Relaxed structures: Ba3Sc4O9

In Ba3Sc4O9, one Sc atom in 12 (site 2 of 2) was replaced by Ti or Mn. All runs used one cell of 48 atoms, in which the atoms and the lattice relaxed.

Ba3Sc4O9 (R-3m), relaxed in r2SCAN+rVV10:
{"group": "R-3m", "cell": {"a": 5.769, "c": 23.739}, "sites": [["Ba", "3a", 0, 0, 0], ["Ba", "6c", 0, 0, 0.4214], ["O", "9e", 0, 0.5, 0], ["O", "18h", 0.0102, 0.5051, 0.4435], ["Sc", "6c", 0, 0, 0.1579], ["Sc", "6c", 0, 0, 0.2822]]}

Ti substituting for Sc (site 2 of 2) in Ba3Sc4O9 (R-3m), 1 in 12, spin-polarized, relaxed in HSE06:
48
Lattice="-2.9042 -1.6767 -7.9253 -8.6524 5.005 -0.0166 8.6441 4.9907 0.0332" pbc="T T T"
O -4.342 0.819 -7.923
O -1.448 0.826 -7.916
O -8.661 3.338 -7.933
O 2.875 3.303 -7.895
O -4.354 5.843 -7.912
O -1.47 5.826 -7.907
Sc -0.015 -0.008 -6.697
Sc -2.912 4.991 -6.698
Sc 2.858 4.978 -6.682
Ba -2.907 1.661 -5.849
Ba 2.875 1.66 -5.84
Ba -0.023 6.647 -5.832
O -5.79 1.605 -5.307
O 0.001 1.601 -5.301
O -7.266 4.205 -5.318
O -4.293 4.183 -5.302
O -1.514 4.179 -5.291
O 1.468 4.186 -5.286
O 4.261 4.186 -5.263
O -2.897 6.602 -5.28
O -1.39 -0.802 -5.249
Sc -5.784 3.328 -4.189
Sc -0.018 3.322 -4.172
Sc 5.734 3.311 -4.12
Sc -0.018 -0.011 -3.741
Sc -2.897 5 -3.744
Sc 2.873 4.987 -3.727
O -0.037 1.706 -2.619
O -7.194 4.12 -2.636
O -1.402 4.149 -2.61
O 1.39 4.111 -2.614
O 4.361 4.115 -2.584
O -4.397 4.153 -2.631
O -2.908 6.724 -2.6
O 2.884 6.708 -2.593
O 7.11 4.105 -2.515
Ba -2.895 1.635 -2.072
Ba 2.895 1.671 -2.078
Ba -0.04 6.671 -2.055
Sc -5.771 3.338 -1.233
Sc -0.003 3.329 -1.216
Ti 5.753 3.322 -1.196
O -4.325 2.503 -0.014
O 4.368 2.522 -0.04
Ba -2.877 5.009 -0.036
O -0.003 4.999 0.003
Ba 2.891 4.999 -0.02
Ba 8.618 4.976 0.009

Ti substituting for Sc (site 2 of 2) in Ba3Sc4O9 (R-3m), 1 in 12, spin-polarized, relaxed in PBEsol:
48
Lattice="-2.8612 -1.6519 -7.8692 -8.5967 4.9702 0.0018 8.5908 4.9599 -0.0035" pbc="T T T"
O -1.42 0.84 -7.867
O -8.579 3.321 -7.865
Sc 0.011 0.006 -6.661
Sc 2.864 4.948 -6.665
Sc -2.88 4.977 -6.664
Ba -2.867 1.657 -5.806
Ba 2.869 1.657 -5.797
Ba -0.005 6.619 -5.808
O -5.73 1.6 -5.279
O 0.018 1.61 -5.279
O -7.193 4.181 -5.277
O -4.259 4.172 -5.276
O -1.485 4.167 -5.28
O 1.477 4.156 -5.278
O 4.253 4.159 -5.253
O -2.868 6.574 -5.251
O -1.368 -0.79 -5.237
Sc -5.73 3.311 -4.147
Sc -0.004 3.312 -4.149
Sc 5.733 3.31 -4.123
Sc -0.009 -0.005 -3.727
Sc -2.868 4.986 -3.727
Sc 2.878 4.953 -3.728
O -0.028 1.699 -2.598
O -7.14 4.096 -2.597
O -4.347 4.136 -2.597
O -1.389 4.136 -2.598
O 1.403 4.097 -2.599
O 2.881 6.66 -2.6
O 4.372 4.092 -2.538
O 7.093 4.095 -2.526
O -2.867 6.711 -2.536
Ba -2.873 1.643 -2.075
Ba 2.899 1.674 -2.068
Ba -0.019 6.62 -2.077
Sc -5.731 3.316 -1.215
Sc 0 3.309 -1.217
Ti 5.715 3.299 -1.208
Ba -0.02 -0.011 -0.075
O -1.431 2.462 -0.004
O 4.342 2.507 -0.04
O 5.721 4.914 -0.041
Ba -2.863 4.962 -0.013
O -0.02 4.971 -0.006
Ba 2.859 4.97 -0.014
O 4.29 7.427 -0.008
O -1.48 7.468 -0.039
O 1.411 7.46 -0.006

Ti substituting for Sc (site 2 of 2) in Ba3Sc4O9 (R-3m), 1 in 12, spin-polarized, relaxed in r2SCAN:
48
Lattice="-2.9066 -1.6781 -7.9279 -8.6657 5.0121 -0.0149 8.658 4.9987 0.0299" pbc="T T T"
O -1.448 0.829 -7.919
O -8.672 3.344 -7.934
Sc -0.012 -0.007 -6.703
Sc -2.918 5.003 -6.707
Sc 2.866 4.982 -6.692
Ba -2.91 1.666 -5.837
Ba 2.883 1.664 -5.824
Ba -0.02 6.657 -5.822
O -1.391 -0.803 -5.256
O -5.799 1.61 -5.314
O 0.004 1.607 -5.308
O -7.272 4.212 -5.323
O -4.305 4.195 -5.31
O -1.513 4.184 -5.299
O 1.473 4.185 -5.295
O 4.279 4.2 -5.27
O -2.889 6.618 -5.285
Sc -5.792 3.333 -4.188
Sc -0.017 3.329 -4.173
Sc 5.745 3.317 -4.121
Sc -0.017 -0.01 -3.746
Sc -2.902 5.012 -3.747
Sc 2.882 4.992 -3.732
O -0.036 1.706 -2.619
O -7.206 4.127 -2.634
O 1.393 4.122 -2.615
O 4.368 4.119 -2.573
O -4.399 4.157 -2.63
O -1.406 4.158 -2.609
O -2.914 6.735 -2.588
O 2.89 6.714 -2.594
O 7.121 4.112 -2.516
Ba -2.901 1.639 -2.087
Ba 2.896 1.672 -2.094
Ba -0.039 6.679 -2.072
Sc -5.779 3.341 -1.23
Sc -0.004 3.335 -1.215
Ti 5.76 3.325 -1.195
O -4.333 2.504 -0.013
O -1.441 2.498 0
O 4.379 2.528 -0.044
Ba -2.882 5.014 -0.031
O -0.005 5.006 0.002
Ba 2.893 5.008 -0.016
O 5.79 4.98 0.022
Ba 8.636 4.986 0.01
O -1.458 7.537 0.007
O 1.436 7.514 0.015

Ti substituting for Sc (site 2 of 2) in Ba3Sc4O9 (R-3m), 1 in 12, spin-polarized, relaxed in r2SCAN+rVV10:
48
Lattice="-2.8968 -1.6725 -7.8986 -8.6374 4.9941 -0.0143 8.6312 4.9832 0.0287" pbc="T T T"
Sc -0.011 -0.006 -6.681
Sc -2.908 4.988 -6.685
Sc 2.859 4.965 -6.67
Ba -2.899 1.661 -5.808
Ba 2.874 1.659 -5.799
Ba -0.017 6.636 -5.794
O -5.78 1.605 -5.297
O 0.003 1.603 -5.291
O -7.247 4.195 -5.306
O -4.294 4.182 -5.294
O -1.506 4.169 -5.283
O 1.469 4.168 -5.279
O 4.269 4.186 -5.253
O -2.877 6.598 -5.267
O -1.39 -0.802 -5.242
Sc -5.773 3.32 -4.169
Sc -0.017 3.318 -4.155
Sc 5.728 3.307 -4.099
Sc -0.018 -0.011 -3.735
Sc -2.892 4.996 -3.737
Sc 2.874 4.975 -3.722
O -0.034 1.699 -2.607
O -7.183 4.115 -2.622
O -4.382 4.142 -2.619
O -1.403 4.144 -2.597
O 1.389 4.111 -2.604
O 4.352 4.108 -2.556
O -2.903 6.709 -2.571
O 2.881 6.69 -2.583
O 7.102 4.1 -2.507
Ba -2.891 1.635 -2.087
Ba 2.881 1.664 -2.096
Ba -0.036 6.656 -2.072
Sc -5.76 3.329 -1.223
Sc -0.003 3.324 -1.208
Ti 5.743 3.316 -1.188
O -4.318 2.495 -0.013
O -1.435 2.49 0
O 1.454 2.499 0.007
O 4.363 2.519 -0.047
O -5.746 5.004 -0.007
Ba -2.873 4.996 -0.032
O -0.005 4.99 0.001
Ba 2.884 4.991 -0.018
O 5.775 4.963 0.018
Ba 8.615 4.974 0.019
O -1.452 7.514 0.003
O 1.432 7.49 0.015

Mn substituting for Sc (site 2 of 2) in Ba3Sc4O9 (R-3m), 1 in 12, spin-polarized, relaxed in HSE06:
48
Lattice="-2.8338 -1.6361 -7.8747 -8.6462 4.9601 0.0419 8.6738 5.0078 -0.0838" pbc="T T T"
O 1.464 0.845 -7.873
Sc 0.034 0.02 -6.693
Sc -2.832 5.018 -6.688
Sc 2.957 5.006 -6.73
Ba 2.911 1.681 -5.878
Ba 0.073 6.677 -5.865
Ba -2.827 1.684 -5.823
O -1.371 -0.791 -5.298
O -5.735 1.595 -5.263
O 0.034 1.634 -5.295
O -7.214 4.173 -5.253
O -4.239 4.207 -5.28
O -1.458 4.203 -5.305
O 1.551 4.193 -5.322
O 4.322 4.224 -5.258
O -2.827 6.592 -5.216
Sc 0.044 3.348 -4.186
Sc 5.85 3.378 -4.169
Sc -5.725 3.324 -4.144
Sc 0.04 0.023 -3.76
Sc 2.941 4.991 -3.772
Sc -2.853 5.012 -3.73
O 7.251 4.186 -2.727
O 2.965 6.711 -2.68
O 0.02 1.745 -2.629
O -7.125 4.105 -2.587
O -4.336 4.149 -2.59
O 1.453 4.138 -2.632
O -1.351 4.172 -2.638
O 4.477 4.131 -2.549
O -2.83 6.771 -2.507
Ba -2.87 1.603 -2.066
Ba 2.94 1.697 -2.086
Ba -0.019 6.681 -2.108
Mn 5.787 3.341 -1.26
Sc -5.758 3.297 -1.195
Sc 0.004 3.333 -1.236
Ba -0.006 -0.003 -0.098
O 5.796 4.919 -0.114
Ba 2.92 4.956 -0.076
O 4.345 7.443 -0.062
O -1.488 7.52 -0.072
O -1.441 2.454 -0.006
O 1.432 2.502 -0.028
O -5.763 4.949 0.014
Ba -2.894 5.011 -0.034
O -0.028 5.002 -0.02
O 1.432 7.493 -0.048

Mn substituting for Sc (site 2 of 2) in Ba3Sc4O9 (R-3m), 1 in 12, spin-polarized, relaxed in PBEsol:
48
Lattice="-2.8169 -1.6263 -7.8359 -8.5953 4.9309 0.0419 8.6227 4.9783 -0.0838" pbc="T T T"
O -2.847 3.347 -7.855
O 1.502 5.77 -7.897
O 1.459 0.843 -7.838
Sc 0.033 0.019 -6.659
Sc -2.819 4.994 -6.656
Sc 2.943 4.97 -6.698
Ba -2.811 1.675 -5.79
Ba 2.893 1.67 -5.841
Ba 0.073 6.637 -5.832
O -1.366 -0.788 -5.274
O 0.035 1.632 -5.278
O -4.219 4.181 -5.259
O -1.447 4.179 -5.285
O 1.539 4.165 -5.301
O -5.7 1.588 -5.243
O -7.165 4.145 -5.236
O 4.303 4.194 -5.237
O -2.811 6.56 -5.195
Sc 0.043 3.33 -4.162
Sc -5.69 3.303 -4.12
Sc 5.817 3.358 -4.139
Sc 2.926 4.959 -3.756
Sc 0.041 0.024 -3.747
Sc -2.838 4.986 -3.714
O 7.214 4.165 -2.705
O 2.951 6.666 -2.662
O 0.019 1.73 -2.612
O -7.088 4.082 -2.57
O -4.307 4.128 -2.569
O 1.449 4.116 -2.61
O -1.347 4.153 -2.62
O 4.445 4.109 -2.527
O -2.814 6.726 -2.485
Ba -2.852 1.591 -2.062
Ba 2.924 1.688 -2.08
Ba -0.021 6.644 -2.104
Sc -5.723 3.276 -1.189
Sc 0.003 3.315 -1.231
Mn 5.748 3.319 -1.249
Ba -0.007 -0.004 -0.11
Ba 2.9 4.928 -0.078
O 5.762 4.887 -0.114
O -1.482 7.477 -0.072
O -1.432 2.438 -0.008
O 1.424 2.488 -0.028
O -5.729 4.92 0.013
Ba -2.877 4.979 -0.036
O 1.423 7.45 -0.049

Mn substituting for Sc (site 2 of 2) in Ba3Sc4O9 (R-3m), 1 in 12, spin-polarized, relaxed in r2SCAN:
48
Lattice="-2.8395 -1.6394 -7.8805 -8.6608 4.9698 0.041 8.6873 5.0156 -0.082" pbc="T T T"
O 1.468 0.848 -7.881
Sc 0.035 0.02 -6.701
Sc -2.84 5.027 -6.697
Sc 2.96 5.012 -6.738
Ba 2.915 1.683 -5.867
Ba 0.07 6.688 -5.855
Ba -2.834 1.687 -5.814
O -1.376 -0.795 -5.306
O -5.742 1.6 -5.271
O 0.033 1.64 -5.303
O -7.223 4.178 -5.262
O -4.249 4.212 -5.287
O -1.459 4.213 -5.312
O 1.55 4.2 -5.328
O 4.332 4.227 -5.267
O -2.834 6.608 -5.226
Sc 0.043 3.354 -4.186
Sc 5.858 3.382 -4.167
Sc -5.735 3.33 -4.145
Sc 0.039 0.023 -3.763
Sc 2.945 4.999 -3.775
Sc -2.859 5.021 -3.734
O 7.262 4.193 -2.726
O 2.962 6.719 -2.677
O 0.02 1.745 -2.629
O -7.139 4.115 -2.588
O 1.453 4.148 -2.631
O -4.342 4.154 -2.59
O -1.361 4.176 -2.636
O 4.478 4.139 -2.55
O -2.838 6.779 -2.509
Ba -2.872 1.61 -2.081
Ba 2.942 1.699 -2.1
Ba -0.015 6.693 -2.122
Mn 5.794 3.345 -1.256
Sc -5.768 3.304 -1.193
Sc 0.004 3.338 -1.234
Ba -0.006 -0.004 -0.08
O 5.805 4.928 -0.112
Ba 2.922 4.967 -0.072
O -1.491 7.533 -0.071
O 4.352 7.457 -0.061
O -1.444 2.46 -0.006
O 1.434 2.507 -0.028
O -5.773 4.959 0.013
Ba -2.898 5.017 -0.031
O -0.027 5.01 -0.02
O 1.435 7.505 -0.047

Mn substituting for Sc (site 2 of 2) in Ba3Sc4O9 (R-3m), 1 in 12, spin-polarized, relaxed in r2SCAN+rVV10:
48
Lattice="-2.8312 -1.6346 -7.8542 -8.6312 4.9535 0.0397 8.657 4.9981 -0.0794" pbc="T T T"
O 1.464 0.845 -7.857
Sc 0.035 0.02 -6.68
Sc -2.835 5.013 -6.677
Sc 2.949 4.99 -6.716
Ba -2.827 1.681 -5.787
Ba 2.903 1.676 -5.838
Ba 0.068 6.663 -5.827
O -1.373 -0.793 -5.288
O -5.721 1.595 -5.255
O 0.032 1.636 -5.288
O -4.237 4.197 -5.271
O -1.453 4.2 -5.295
O 1.542 4.183 -5.311
O 4.318 4.209 -5.254
O -7.198 4.163 -5.248
O -2.827 6.589 -5.215
Sc 0.041 3.342 -4.168
Sc -5.716 3.318 -4.128
Sc 5.836 3.369 -4.148
Sc 0.038 0.022 -3.752
Sc 2.934 4.98 -3.763
Sc -2.851 5.005 -3.724
O 7.236 4.178 -2.708
O 2.948 6.694 -2.664
O 0.02 1.737 -2.618
O -7.117 4.102 -2.579
O -4.327 4.139 -2.579
O 1.447 4.135 -2.619
O -1.36 4.16 -2.624
O 4.459 4.125 -2.54
O -2.829 6.753 -2.501
Ba -2.861 1.607 -2.081
Ba 2.93 1.692 -2.099
Ba -0.013 6.67 -2.121
Sc -5.748 3.293 -1.187
Sc 0.003 3.327 -1.226
Mn 5.774 3.334 -1.249
Ba -0.006 -0.004 -0.075
O 5.785 4.911 -0.11
Ba 2.91 4.952 -0.067
O 4.337 7.432 -0.059
O -1.486 7.508 -0.07
O -1.438 2.453 -0.006
O 1.43 2.498 -0.027
O -5.753 4.943 0.013
Ba -2.888 4.997 -0.028
O -0.026 4.993 -0.02
O 1.431 7.479 -0.046
